Relaxed surfaces of Ba6MgNi2W3O18 (I4/mmm)

Miller indices refer to the conventional cell with roughly a = 5.7 Å, c = 24.2 Å. A slab's termination, or an adsorbate's site, needn't be the most stable one. Unless it was free, the lattice is the bulk crystal's, which may come from another functional.

A (103) slab (24 Ba, 4 Mg, 8 Ni, 72 O and 12 W atoms), relaxed in r2SCAN:
120
Lattice="5.7167 0 0 0 29.6998 0 0 0 25.1385" pbc="T T F"
Mg 0 6.637 8.366
Ni 0 26.389 8.499
Ni 0 16.534 8.563
O 1.517 5.739 8.907
O 4.2 5.739 8.907
Ba 0 3.141 9.017
O 1.506 15.642 9.022
O 4.211 15.642 9.022
O 1.506 25.51 8.981
O 4.21 25.51 8.981
O 0 28.111 9.014
O 2.858 3.388 9.067
O 0 8.339 9.075
Ba 0 13.093 9.08
O 0 18.249 9.094
Ba 0 22.946 9.066
O 2.858 23.189 9.13
Ba 2.858 28.171 9.13
O 1.347 0.736 9.18
O 4.37 0.736 9.18
Ba 2.858 8.425 9.21
O 1.349 10.678 9.214
O 4.368 10.678 9.214
O 2.858 13.316 9.152
Ba 2.858 18.317 9.189
O 1.351 20.564 9.276
O 4.366 20.564 9.276
W 2.858 4.913 10.047
W 2.858 24.695 10.135
W 0 0.025 10.2
W 0 9.96 10.219
W 2.858 14.819 10.17
W 0 19.851 10.299
O 1.465 4.203 11.192
O 4.252 4.203 11.192
O 2.858 6.545 11.224
O 0 1.564 11.342
Ba 2.858 1.636 11.321
O 1.471 14.107 11.303
O 4.246 14.107 11.303
O 2.858 16.448 11.32
O 1.473 23.995 11.277
O 4.244 23.995 11.277
O 2.858 26.348 11.266
O 1.366 28.826 11.339
O 4.351 28.826 11.339
O 1.369 9.058 11.373
O 4.348 9.058 11.373
O 0 11.496 11.385
Ba 2.858 11.552 11.398
O 1.357 18.943 11.426
O 4.359 18.943 11.426
O 0 21.385 11.446
Ba 2.858 21.46 11.412
Ba 0 6.64 11.518
Ba 0 16.508 11.628
Ba 0 26.408 11.562
Mg 0 3.318 12.534
Ni 2.858 8.238 12.534
Ni 2.858 28.032 12.515
Ni 0 13.214 12.604
Mg 2.858 18.134 12.604
Ni 0 23.12 12.624
Ba 2.858 4.944 13.51
Ba 2.858 14.812 13.62
Ba 2.858 24.744 13.577
O 2.858 0.067 13.693
O 1.501 2.509 13.712
O 4.216 2.509 13.712
Ba 0 9.9 13.74
Ba 0 29.692 13.726
O 0 5.004 13.818
O 1.388 7.345 13.835
O 4.329 7.345 13.835
O 2.858 9.956 13.754
O 1.49 12.394 13.765
O 4.227 12.394 13.765
Ba 0 19.816 13.817
O 2.858 19.888 13.796
O 1.492 22.326 13.799
O 4.224 22.326 13.799
O 0 14.907 13.915
O 1.393 17.249 13.946
O 4.323 17.249 13.946
O 0 24.804 13.872
O 1.385 27.157 13.862
O 4.331 27.157 13.862
W 2.858 1.601 14.839
W 2.858 11.492 14.92
W 2.858 21.427 14.938
W 0 6.633 14.968
W 0 26.457 15.003
W 0 16.539 15.092
O 1.508 0.888 15.863
O 4.209 0.888 15.863
Ba 0 3.135 15.949
O 1.51 10.774 15.925
O 4.207 10.774 15.925
Ba 0 13.027 15.929
O 2.858 3.203 16.045
O 0 8.136 15.987
O 1.512 20.716 15.958
O 4.205 20.716 15.958
Ba 0 22.981 16.009
O 0 27.963 16.009
O 1.352 5.81 16.117
O 4.364 5.81 16.117
Ba 2.858 8.359 16.059
O 2.858 13.113 16.063
O 0 18.064 16.071
Ba 2.858 18.311 16.121
O 2.858 23.04 16.125
Ba 2.858 28.206 16.073
O 1.342 15.713 16.231
O 4.375 15.713 16.231
O 1.352 25.641 16.158
O 4.365 25.641 16.158
Ni 2.858 4.918 16.575
Ni 2.858 24.762 16.639
Mg 2.858 14.815 16.772

A (103) slab with O added as an adsorbate (24 Ba, 4 Mg, 8 Ni, 73 O and 12 W atoms, net moment 2 μB), relaxed in r2SCAN with the first 87 atoms held:
121
Lattice="5.7167 0 0 0 29.6998 0 0 0 25.1385" pbc="T T F"
Mg 0 6.637 7.116
Ni 0 26.389 7.249
Ni 0 16.534 7.313
O 1.517 5.739 7.657
O 4.2 5.739 7.657
O 1.506 25.51 7.731
O 4.21 25.51 7.731
Ba 0 3.141 7.767
O 2.858 3.388 7.817
O 0 8.339 7.825
Ba 0 13.093 7.83
O 1.506 15.642 7.772
O 4.211 15.642 7.772
O 0 18.249 7.844
Ba 0 22.946 7.816
O 0 28.111 7.764
O 1.347 0.736 7.93
O 4.37 0.736 7.93
O 2.858 13.316 7.902
Ba 2.858 18.317 7.939
O 2.858 23.189 7.88
Ba 2.858 28.171 7.88
Ba 2.858 8.425 7.96
O 1.349 10.678 7.964
O 4.368 10.678 7.964
O 1.351 20.564 8.026
O 4.366 20.564 8.026
W 2.858 4.913 8.797
W 2.858 14.819 8.92
W 2.858 24.695 8.885
W 0 0.025 8.95
W 0 9.96 8.969
W 0 19.851 9.049
O 1.465 4.203 9.942
O 4.252 4.203 9.942
O 2.858 6.545 9.974
O 1.473 23.995 10.027
O 4.244 23.995 10.027
O 2.858 26.348 10.016
O 0 1.564 10.092
Ba 2.858 1.636 10.071
O 1.369 9.058 10.123
O 4.348 9.058 10.123
O 0 11.496 10.135
Ba 2.858 11.552 10.148
O 1.471 14.107 10.053
O 4.246 14.107 10.053
O 2.858 16.448 10.07
O 1.366 28.826 10.089
O 4.351 28.826 10.089
O 1.357 18.943 10.176
O 4.359 18.943 10.176
O 0 21.385 10.196
Ba 2.858 21.46 10.162
Ba 0 6.64 10.268
Ba 0 26.408 10.312
Ba 0 16.508 10.378
Mg 0 3.318 11.284
Ni 2.858 8.238 11.284
Ni 2.858 28.032 11.265
Ni 0 13.214 11.354
Mg 2.858 18.134 11.354
Ni 0 23.12 11.374
Ba 2.858 4.944 12.26
Ba 2.858 24.744 12.327
O 2.858 0.067 12.443
Ba 2.858 14.812 12.37
O 1.501 2.509 12.462
O 4.216 2.509 12.462
Ba 0 9.9 12.49
O 2.858 9.956 12.504
O 1.49 12.394 12.515
O 4.227 12.394 12.515
O 2.858 19.888 12.546
O 1.492 22.326 12.549
O 4.224 22.326 12.549
Ba 0 29.692 12.476
O 0 5.004 12.568
O 1.388 7.345 12.585
O 4.329 7.345 12.585
Ba 0 19.816 12.567
O 0 24.804 12.622
O 1.385 27.157 12.612
O 4.331 27.157 12.612
O 0 14.907 12.665
O 1.393 17.249 12.696
O 4.323 17.249 12.696
W 2.859 1.586 13.592
W 0 6.629 13.719
W 2.858 11.489 13.669
W 2.858 21.425 13.666
W 5.706 26.437 13.744
W 0 16.539 13.843
O 1.505 0.873 14.609
O 4.211 0.87 14.609
Ba 0 3.124 14.703
O 0.001 8.135 14.736
O 1.51 10.778 14.677
O 4.207 10.778 14.677
Ba 0 13.017 14.682
O 1.52 20.759 14.72
O 4.195 20.757 14.72
O 2.86 3.19 14.804
Ba 2.858 8.348 14.812
O 2.858 13.12 14.808
O 0.002 18.078 14.806
Ba 5.71 23.026 14.795
O 2.856 23.134 14.82
O 1.403 25.56 14.8
O 4.312 25.565 14.781
O 0.009 27.892 14.816
O 1.354 5.808 14.864
O 4.359 5.811 14.863
Ba 2.859 18.31 14.888
Ba 2.85 28.164 14.893
O 1.341 15.725 14.987
O 4.37 15.73 14.985
Ni 2.857 4.907 15.324
Mg 2.858 14.817 15.525
Ni 2.844 24.735 15.646
O 2.949 25.086 17.276

A (103) slab with O added as an adsorbate (24 Ba, 4 Mg, 8 Ni, 73 O and 12 W atoms), relaxed in r2SCAN with the first 87 atoms held:
121
Lattice="5.7167 0 0 0 29.6998 0 0 0 25.1385" pbc="T T F"
Mg 0 6.637 7.116
Ni 0 26.389 7.249
Ni 0 16.534 7.313
O 1.517 5.739 7.657
O 4.2 5.739 7.657
O 1.506 25.51 7.731
O 4.21 25.51 7.731
Ba 0 3.141 7.767
O 2.858 3.388 7.817
O 0 8.339 7.825
Ba 0 13.093 7.83
O 1.506 15.642 7.772
O 4.211 15.642 7.772
O 0 18.249 7.844
Ba 0 22.946 7.816
O 0 28.111 7.764
O 1.347 0.736 7.93
O 4.37 0.736 7.93
O 2.858 13.316 7.902
Ba 2.858 18.317 7.939
O 2.858 23.189 7.88
Ba 2.858 28.171 7.88
Ba 2.858 8.425 7.96
O 1.349 10.678 7.964
O 4.368 10.678 7.964
O 1.351 20.564 8.026
O 4.366 20.564 8.026
W 2.858 4.913 8.797
W 2.858 14.819 8.92
W 2.858 24.695 8.885
W 0 0.025 8.95
W 0 9.96 8.969
W 0 19.851 9.049
O 1.465 4.203 9.942
O 4.252 4.203 9.942
O 2.858 6.545 9.974
O 1.473 23.995 10.027
O 4.244 23.995 10.027
O 2.858 26.348 10.016
O 0 1.564 10.092
Ba 2.858 1.636 10.071
O 1.369 9.058 10.123
O 4.348 9.058 10.123
O 0 11.496 10.135
Ba 2.858 11.552 10.148
O 1.471 14.107 10.053
O 4.246 14.107 10.053
O 2.858 16.448 10.07
O 1.366 28.826 10.089
O 4.351 28.826 10.089
O 1.357 18.943 10.176
O 4.359 18.943 10.176
O 0 21.385 10.196
Ba 2.858 21.46 10.162
Ba 0 6.64 10.268
Ba 0 26.408 10.312
Ba 0 16.508 10.378
Mg 0 3.318 11.284
Ni 2.858 8.238 11.284
Ni 2.858 28.032 11.265
Ni 0 13.214 11.354
Mg 2.858 18.134 11.354
Ni 0 23.12 11.374
Ba 2.858 4.944 12.26
Ba 2.858 24.744 12.327
O 2.858 0.067 12.443
Ba 2.858 14.812 12.37
O 1.501 2.509 12.462
O 4.216 2.509 12.462
Ba 0 9.9 12.49
O 2.858 9.956 12.504
O 1.49 12.394 12.515
O 4.227 12.394 12.515
O 2.858 19.888 12.546
O 1.492 22.326 12.549
O 4.224 22.326 12.549
Ba 0 29.692 12.476
O 0 5.004 12.568
O 1.388 7.345 12.585
O 4.329 7.345 12.585
Ba 0 19.816 12.567
O 0 24.804 12.622
O 1.385 27.157 12.612
O 4.331 27.157 12.612
O 0 14.907 12.665
O 1.393 17.249 12.696
O 4.323 17.249 12.696
W 2.858 1.602 13.59
W 0 6.634 13.718
W 2.878 11.503 13.675
W 2.863 21.411 13.689
W 5.655 16.567 13.787
W 0 26.455 13.753
O 1.508 0.886 14.612
O 4.209 0.886 14.612
Ba 0 3.137 14.701
O 0.001 8.138 14.735
O 1.531 10.781 14.684
O 4.226 10.782 14.673
Ba 0.052 13.012 14.708
O 1.505 20.701 14.708
O 4.204 20.701 14.711
O 2.858 3.203 14.793
Ba 2.857 8.365 14.81
O 2.879 13.137 14.798
Ba 0.002 22.982 14.756
O 0 27.957 14.763
Ba 2.858 28.207 14.827
O 1.352 5.81 14.866
O 4.365 5.81 14.866
O 1.607 15.814 14.861
O 5.715 18.014 14.86
O 2.858 23.026 14.88
O 1.354 25.636 14.904
O 4.363 25.636 14.903
O 4.595 15.578 14.996
Ba 2.738 18.313 15.088
Ni 2.858 4.92 15.325
Ni 2.858 24.751 15.386
Mg 3.041 14.777 15.69
O 1.693 15.966 16.363

A (103) slab with O added as an adsorbate (24 Ba, 4 Mg, 8 Ni, 73 O and 12 W atoms), relaxed in r2SCAN with the first 87 atoms held:
121
Lattice="5.7167 0 0 0 29.6998 0 0 0 25.1385" pbc="T T F"
Mg 0 6.637 7.116
Ni 0 26.389 7.249
Ni 0 16.534 7.313
O 1.517 5.739 7.657
O 4.2 5.739 7.657
O 1.506 25.51 7.731
O 4.21 25.51 7.731
Ba 0 3.141 7.767
O 2.858 3.388 7.817
O 0 8.339 7.825
Ba 0 13.093 7.83
O 1.506 15.642 7.772
O 4.211 15.642 7.772
O 0 18.249 7.844
Ba 0 22.946 7.816
O 0 28.111 7.764
O 1.347 0.736 7.93
O 4.37 0.736 7.93
O 2.858 13.316 7.902
Ba 2.858 18.317 7.939
O 2.858 23.189 7.88
Ba 2.858 28.171 7.88
Ba 2.858 8.425 7.96
O 1.349 10.678 7.964
O 4.368 10.678 7.964
O 1.351 20.564 8.026
O 4.366 20.564 8.026
W 2.858 4.913 8.797
W 2.858 14.819 8.92
W 2.858 24.695 8.885
W 0 0.025 8.95
W 0 9.96 8.969
W 0 19.851 9.049
O 1.465 4.203 9.942
O 4.252 4.203 9.942
O 2.858 6.545 9.974
O 1.473 23.995 10.027
O 4.244 23.995 10.027
O 2.858 26.348 10.016
O 0 1.564 10.092
Ba 2.858 1.636 10.071
O 1.369 9.058 10.123
O 4.348 9.058 10.123
O 0 11.496 10.135
Ba 2.858 11.552 10.148
O 1.471 14.107 10.053
O 4.246 14.107 10.053
O 2.858 16.448 10.07
O 1.366 28.826 10.089
O 4.351 28.826 10.089
O 1.357 18.943 10.176
O 4.359 18.943 10.176
O 0 21.385 10.196
Ba 2.858 21.46 10.162
Ba 0 6.64 10.268
Ba 0 26.408 10.312
Ba 0 16.508 10.378
Mg 0 3.318 11.284
Ni 2.858 8.238 11.284
Ni 2.858 28.032 11.265
Ni 0 13.214 11.354
Mg 2.858 18.134 11.354
Ni 0 23.12 11.374
Ba 2.858 4.944 12.26
Ba 2.858 24.744 12.327
O 2.858 0.067 12.443
Ba 2.858 14.812 12.37
O 1.501 2.509 12.462
O 4.216 2.509 12.462
Ba 0 9.9 12.49
O 2.858 9.956 12.504
O 1.49 12.394 12.515
O 4.227 12.394 12.515
O 2.858 19.888 12.546
O 1.492 22.326 12.549
O 4.224 22.326 12.549
Ba 0 29.692 12.476
O 0 5.004 12.568
O 1.388 7.345 12.585
O 4.329 7.345 12.585
Ba 0 19.816 12.567
O 0 24.804 12.622
O 1.385 27.157 12.612
O 4.331 27.157 12.612
O 0 14.907 12.665
O 1.393 17.249 12.696
O 4.323 17.249 12.696
W 2.858 1.578 13.593
W 0 6.629 13.718
W 2.858 11.491 13.67
W 2.858 21.454 13.682
W 0 26.431 13.714
W 0 16.541 13.843
O 1.505 0.857 14.609
O 4.211 0.857 14.61
Ba 0 3.128 14.699
O 5.716 8.129 14.741
O 1.51 10.775 14.675
O 4.207 10.776 14.675
Ba 0 13.025 14.682
O 1.526 20.757 14.725
O 4.19 20.757 14.725
O 1.361 25.444 14.735
O 4.355 25.443 14.734
O 2.858 3.178 14.807
Ba 2.858 8.354 14.812
O 2.858 13.118 14.81
O 5.716 18.077 14.81
Ba 0 23.012 14.82
O 2.858 23.175 14.843
O 1.356 5.802 14.86
O 4.361 5.801 14.86
Ba 2.858 18.328 14.874
O 5.716 27.823 14.866
O 1.342 15.722 14.983
O 4.376 15.721 14.983
Ba 2.859 28.17 15.012
Ni 2.858 4.9 15.321
Mg 2.858 14.82 15.523
Ni 2.858 24.874 15.58
O 2.86 25.799 16.929

A (103) slab with O added as an adsorbate (24 Ba, 4 Mg, 8 Ni, 73 O and 12 W atoms), relaxed in r2SCAN with the first 87 atoms held:
121
Lattice="5.7167 0 0 0 29.6998 0 0 0 25.1385" pbc="T T F"
Mg 0 6.637 7.116
Ni 0 26.389 7.249
Ni 0 16.534 7.313
O 1.517 5.739 7.657
O 4.2 5.739 7.657
O 1.506 25.51 7.731
O 4.21 25.51 7.731
Ba 0 3.141 7.767
O 2.858 3.388 7.817
O 0 8.339 7.825
Ba 0 13.093 7.83
O 1.506 15.642 7.772
O 4.211 15.642 7.772
O 0 18.249 7.844
Ba 0 22.946 7.816
O 0 28.111 7.764
O 1.347 0.736 7.93
O 4.37 0.736 7.93
O 2.858 13.316 7.902
Ba 2.858 18.317 7.939
O 2.858 23.189 7.88
Ba 2.858 28.171 7.88
Ba 2.858 8.425 7.96
O 1.349 10.678 7.964
O 4.368 10.678 7.964
O 1.351 20.564 8.026
O 4.366 20.564 8.026
W 2.858 4.913 8.797
W 2.858 14.819 8.92
W 2.858 24.695 8.885
W 0 0.025 8.95
W 0 9.96 8.969
W 0 19.851 9.049
O 1.465 4.203 9.942
O 4.252 4.203 9.942
O 2.858 6.545 9.974
O 1.473 23.995 10.027
O 4.244 23.995 10.027
O 2.858 26.348 10.016
O 0 1.564 10.092
Ba 2.858 1.636 10.071
O 1.369 9.058 10.123
O 4.348 9.058 10.123
O 0 11.496 10.135
Ba 2.858 11.552 10.148
O 1.471 14.107 10.053
O 4.246 14.107 10.053
O 2.858 16.448 10.07
O 1.366 28.826 10.089
O 4.351 28.826 10.089
O 1.357 18.943 10.176
O 4.359 18.943 10.176
O 0 21.385 10.196
Ba 2.858 21.46 10.162
Ba 0 6.64 10.268
Ba 0 26.408 10.312
Ba 0 16.508 10.378
Mg 0 3.318 11.284
Ni 2.858 8.238 11.284
Ni 2.858 28.032 11.265
Ni 0 13.214 11.354
Mg 2.858 18.134 11.354
Ni 0 23.12 11.374
Ba 2.858 4.944 12.26
Ba 2.858 24.744 12.327
O 2.858 0.067 12.443
Ba 2.858 14.812 12.37
O 1.501 2.509 12.462
O 4.216 2.509 12.462
Ba 0 9.9 12.49
O 2.858 9.956 12.504
O 1.49 12.394 12.515
O 4.227 12.394 12.515
O 2.858 19.888 12.546
O 1.492 22.326 12.549
O 4.224 22.326 12.549
Ba 0 29.692 12.476
O 0 5.004 12.568
O 1.388 7.345 12.585
O 4.329 7.345 12.585
Ba 0 19.816 12.567
O 0 24.804 12.622
O 1.385 27.157 12.612
O 4.331 27.157 12.612
O 0 14.907 12.665
O 1.393 17.249 12.696
O 4.323 17.249 12.696
W 2.858 1.596 13.587
W 2.856 11.448 13.607
W 0 6.634 13.721
W 2.858 21.424 13.687
W 0 26.454 13.755
W 5.716 16.532 13.851
O 1.508 0.894 14.615
O 4.209 0.895 14.615
Ba 0 3.127 14.703
O 5.716 8.156 14.721
O 1.524 10.814 14.678
O 4.188 10.815 14.679
O 1.511 20.722 14.708
O 4.205 20.722 14.708
O 2.858 3.209 14.794
O 2.855 13.196 14.762
O 0.001 18.072 14.811
Ba 0 22.972 14.762
O 0 27.967 14.753
Ba 2.858 28.194 14.826
O 1.356 5.829 14.872
O 4.361 5.829 14.872
Ba 2.858 8.356 14.868
Ba 5.706 13.046 14.856
Ba 2.858 18.301 14.85
O 2.859 23.044 14.876
O 4.361 25.65 14.908
O 1.356 25.65 14.908
O 1.347 15.723 14.974
O 4.36 15.729 14.967
Ni 2.858 4.919 15.324
Ni 2.858 24.761 15.39
Mg 2.857 14.923 15.711
O 2.91 13.094 16.265

A (103) slab with OH added as an adsorbate (24 Ba, 1 H, 4 Mg, 8 Ni, 73 O and 12 W atoms), relaxed in r2SCAN with the first 87 atoms held:
122
Lattice="5.7167 0 0 0 29.6998 0 0 0 25.1385" pbc="T T F"
Mg 0 6.637 7.116
Ni 0 26.389 7.249
Ni 0 16.534 7.313
O 1.517 5.739 7.657
O 4.2 5.739 7.657
O 1.506 25.51 7.731
O 4.21 25.51 7.731
Ba 0 3.141 7.767
O 2.858 3.388 7.817
O 0 8.339 7.825
Ba 0 13.093 7.83
O 1.506 15.642 7.772
O 4.211 15.642 7.772
O 0 18.249 7.844
Ba 0 22.946 7.816
O 0 28.111 7.764
O 1.347 0.736 7.93
O 4.37 0.736 7.93
O 2.858 13.316 7.902
Ba 2.858 18.317 7.939
O 2.858 23.189 7.88
Ba 2.858 28.171 7.88
Ba 2.858 8.425 7.96
O 1.349 10.678 7.964
O 4.368 10.678 7.964
O 1.351 20.564 8.026
O 4.366 20.564 8.026
W 2.858 4.913 8.797
W 2.858 14.819 8.92
W 2.858 24.695 8.885
W 0 0.025 8.95
W 0 9.96 8.969
W 0 19.851 9.049
O 1.465 4.203 9.942
O 4.252 4.203 9.942
O 2.858 6.545 9.974
O 1.473 23.995 10.027
O 4.244 23.995 10.027
O 2.858 26.348 10.016
O 0 1.564 10.092
Ba 2.858 1.636 10.071
O 1.369 9.058 10.123
O 4.348 9.058 10.123
O 0 11.496 10.135
Ba 2.858 11.552 10.148
O 1.471 14.107 10.053
O 4.246 14.107 10.053
O 2.858 16.448 10.07
O 1.366 28.826 10.089
O 4.351 28.826 10.089
O 1.357 18.943 10.176
O 4.359 18.943 10.176
O 0 21.385 10.196
Ba 2.858 21.46 10.162
Ba 0 6.64 10.268
Ba 0 26.408 10.312
Ba 0 16.508 10.378
Mg 0 3.318 11.284
Ni 2.858 8.238 11.284
Ni 2.858 28.032 11.265
Ni 0 13.214 11.354
Mg 2.858 18.134 11.354
Ni 0 23.12 11.374
Ba 2.858 4.944 12.26
Ba 2.858 24.744 12.327
O 2.858 0.067 12.443
Ba 2.858 14.812 12.37
O 1.501 2.509 12.462
O 4.216 2.509 12.462
Ba 0 9.9 12.49
O 2.858 9.956 12.504
O 1.49 12.394 12.515
O 4.227 12.394 12.515
O 2.858 19.888 12.546
O 1.492 22.326 12.549
O 4.224 22.326 12.549
Ba 0 29.692 12.476
O 0 5.004 12.568
O 1.388 7.345 12.585
O 4.329 7.345 12.585
Ba 0 19.816 12.567
O 0 24.804 12.622
O 1.385 27.157 12.612
O 4.331 27.157 12.612
O 0 14.907 12.665
O 1.393 17.249 12.696
O 4.323 17.249 12.696
W 2.858 1.602 13.587
W 5.715 6.646 13.704
W 2.893 11.564 13.714
W 2.859 21.386 13.682
W 0 26.457 13.748
W 5.707 16.493 13.884
O 1.51 0.894 14.615
O 4.208 0.894 14.614
Ba 0 3.144 14.71
O 1.529 10.795 14.677
O 4.224 10.763 14.675
O 2.93 13.16 14.7
O 1.509 20.738 14.716
O 4.208 20.741 14.716
O 2.859 3.215 14.794
O 0.005 8.114 14.758
Ba 2.851 8.448 14.822
O 1.415 15.711 14.845
O 5.71 18.048 14.825
Ba 0 22.952 14.77
O 0 27.966 14.752
Ba 2.858 28.211 14.84
O 1.339 5.78 14.865
O 4.376 5.784 14.866
Ba 2.84 18.177 14.872
O 2.857 23.056 14.89
O 1.362 25.661 14.914
O 4.355 25.661 14.914
Ba 0.082 13.1 14.971
O 4.355 15.673 14.988
Ni 2.858 4.941 15.301
Ni 2.858 24.756 15.365
Mg 2.793 14.756 15.791
O 1.686 14.073 17.173
H 1.881 13.637 18

A (103) slab (24 Ba, 4 Mg, 8 Ni, 72 O and 12 W atoms), relaxed in HSE06+D4 with the first 87 atoms held:
120
Lattice="5.7167 0 0 0 29.6998 0 0 0 25.1385" pbc="T T F"
Mg 0 6.637 7.116
Ni 0 26.389 7.249
Ni 0 16.534 7.313
O 1.517 5.739 7.657
O 4.2 5.739 7.657
O 1.506 25.51 7.731
O 4.21 25.51 7.731
Ba 0 3.141 7.767
O 2.858 3.388 7.817
O 0 8.339 7.825
Ba 0 13.093 7.83
O 1.506 15.642 7.772
O 4.211 15.642 7.772
O 0 18.249 7.844
Ba 0 22.946 7.816
O 0 28.111 7.764
O 1.347 0.736 7.93
O 4.37 0.736 7.93
O 2.858 13.316 7.902
Ba 2.858 18.317 7.939
O 2.858 23.189 7.88
Ba 2.858 28.171 7.88
Ba 2.858 8.425 7.96
O 1.349 10.678 7.964
O 4.368 10.678 7.964
O 1.351 20.564 8.026
O 4.366 20.564 8.026
W 2.858 4.913 8.797
W 2.858 14.819 8.92
W 2.858 24.695 8.885
W 0 0.025 8.95
W 0 9.96 8.969
W 0 19.851 9.049
O 1.465 4.203 9.942
O 4.252 4.203 9.942
O 2.858 6.545 9.974
O 1.473 23.995 10.027
O 4.244 23.995 10.027
O 2.858 26.348 10.016
O 0 1.564 10.092
Ba 2.858 1.636 10.071
O 1.369 9.058 10.123
O 4.348 9.058 10.123
O 0 11.496 10.135
Ba 2.858 11.552 10.148
O 1.471 14.107 10.053
O 4.246 14.107 10.053
O 2.858 16.448 10.07
O 1.366 28.826 10.089
O 4.351 28.826 10.089
O 1.357 18.943 10.176
O 4.359 18.943 10.176
O 0 21.385 10.196
Ba 2.858 21.46 10.162
Ba 0 6.64 10.268
Ba 0 26.408 10.312
Ba 0 16.508 10.378
Mg 0 3.318 11.284
Ni 2.858 8.238 11.284
Ni 2.858 28.032 11.265
Ni 0 13.214 11.354
Mg 2.858 18.134 11.354
Ni 0 23.12 11.374
Ba 2.858 4.944 12.26
Ba 2.858 24.744 12.327
O 2.858 0.067 12.443
Ba 2.858 14.812 12.37
O 1.501 2.509 12.462
O 4.216 2.509 12.462
Ba 0 9.9 12.49
O 2.858 9.956 12.504
O 1.49 12.394 12.515
O 4.227 12.394 12.515
O 2.858 19.888 12.546
O 1.492 22.326 12.549
O 4.224 22.326 12.549
Ba 0 29.692 12.476
O 0 5.004 12.568
O 1.388 7.345 12.585
O 4.329 7.345 12.585
Ba 0 19.816 12.567
O 0 24.804 12.622
O 1.385 27.157 12.612
O 4.331 27.157 12.612
O 0 14.907 12.665
O 1.393 17.249 12.696
O 4.323 17.249 12.696
W 2.858 1.604 13.578
W 0 6.633 13.707
W 2.858 11.496 13.656
W 2.858 21.43 13.676
W 0 26.455 13.742
W 0 16.537 13.83
O 1.514 0.891 14.589
O 4.203 0.891 14.589
Ba 0 13.023 14.646
Ba 0 3.125 14.652
O 0 8.129 14.712
O 1.516 10.782 14.653
O 4.201 10.782 14.653
O 1.517 20.719 14.684
O 4.2 20.719 14.684
Ba 0 22.97 14.712
O 0 27.953 14.735
O 2.858 3.203 14.766
O 1.346 5.811 14.844
O 4.37 5.811 14.844
Ba 2.858 8.369 14.763
O 2.858 13.114 14.786
O 0 18.05 14.806
Ba 2.858 18.316 14.829
O 2.858 23.039 14.845
Ba 2.858 28.213 14.774
O 1.346 25.641 14.884
O 4.37 25.641 14.884
O 1.338 15.71 14.955
O 4.378 15.71 14.955
Ni 2.858 4.921 15.31
Ni 2.858 24.764 15.374
Mg 2.858 14.817 15.486

A (103) slab with O added as an adsorbate (24 Ba, 4 Mg, 8 Ni, 73 O and 12 W atoms), relaxed in HSE06+D4 with the first 87 atoms held:
121
Lattice="5.7167 0 0 0 29.6998 0 0 0 25.1385" pbc="T T F"
Mg 0 6.637 7.116
Ni 0 26.389 7.249
Ni 0 16.534 7.313
O 1.517 5.739 7.657
O 4.2 5.739 7.657
O 1.506 25.51 7.731
O 4.21 25.51 7.731
Ba 0 3.141 7.767
O 2.858 3.388 7.817
O 0 8.339 7.825
Ba 0 13.093 7.83
O 1.506 15.642 7.772
O 4.211 15.642 7.772
O 0 18.249 7.844
Ba 0 22.946 7.816
O 0 28.111 7.764
O 1.347 0.736 7.93
O 4.37 0.736 7.93
O 2.858 13.316 7.902
Ba 2.858 18.317 7.939
O 2.858 23.189 7.88
Ba 2.858 28.171 7.88
Ba 2.858 8.425 7.96
O 1.349 10.678 7.964
O 4.368 10.678 7.964
O 1.351 20.564 8.026
O 4.366 20.564 8.026
W 2.858 4.913 8.797
W 2.858 14.819 8.92
W 2.858 24.695 8.885
W 0 0.025 8.95
W 0 9.96 8.969
W 0 19.851 9.049
O 1.465 4.203 9.942
O 4.252 4.203 9.942
O 2.858 6.545 9.974
O 1.473 23.995 10.027
O 4.244 23.995 10.027
O 2.858 26.348 10.016
O 0 1.564 10.092
Ba 2.858 1.636 10.071
O 1.369 9.058 10.123
O 4.348 9.058 10.123
O 0 11.496 10.135
Ba 2.858 11.552 10.148
O 1.471 14.107 10.053
O 4.246 14.107 10.053
O 2.858 16.448 10.07
O 1.366 28.826 10.089
O 4.351 28.826 10.089
O 1.357 18.943 10.176
O 4.359 18.943 10.176
O 0 21.385 10.196
Ba 2.858 21.46 10.162
Ba 0 6.64 10.268
Ba 0 26.408 10.312
Ba 0 16.508 10.378
Mg 0 3.318 11.284
Ni 2.858 8.238 11.284
Ni 2.858 28.032 11.265
Ni 0 13.214 11.354
Mg 2.858 18.134 11.354
Ni 0 23.12 11.374
Ba 2.858 4.944 12.26
Ba 2.858 24.744 12.327
O 2.858 0.067 12.443
Ba 2.858 14.812 12.37
O 1.501 2.509 12.462
O 4.216 2.509 12.462
Ba 0 9.9 12.49
O 2.858 9.956 12.504
O 1.49 12.394 12.515
O 4.227 12.394 12.515
O 2.858 19.888 12.546
O 1.492 22.326 12.549
O 4.224 22.326 12.549
Ba 0 29.692 12.476
O 0 5.004 12.568
O 1.388 7.345 12.585
O 4.329 7.345 12.585
Ba 0 19.816 12.567
O 0 24.804 12.622
O 1.385 27.157 12.612
O 4.331 27.157 12.612
O 0 14.907 12.665
O 1.393 17.249 12.696
O 4.323 17.249 12.696
W 2.858 1.605 13.579
W 0 6.633 13.707
W 2.877 11.507 13.661
W 2.863 21.414 13.677
W 0 26.454 13.742
W 5.655 16.565 13.773
O 1.514 0.89 14.589
O 4.203 0.89 14.589
Ba 0 3.126 14.654
O 0.001 8.132 14.709
O 1.537 10.788 14.662
O 4.219 10.789 14.651
Ba 0.05 13.005 14.673
O 1.509 20.704 14.683
O 4.198 20.706 14.687
Ba 0.003 22.972 14.712
O 0 27.949 14.74
O 2.858 3.204 14.764
O 1.346 5.812 14.844
O 4.372 5.811 14.844
Ba 2.857 8.374 14.763
O 2.877 13.138 14.77
O 1.607 15.819 14.846
O 5.712 18.002 14.841
O 2.857 23.025 14.85
Ba 2.858 28.212 14.777
O 1.348 25.635 14.88
O 4.369 25.634 14.88
O 4.606 15.569 14.968
Ba 2.721 18.319 15.044
Ni 2.859 4.923 15.312
Ni 2.858 24.753 15.372
Mg 3.048 14.778 15.655
O 1.713 15.976 16.319
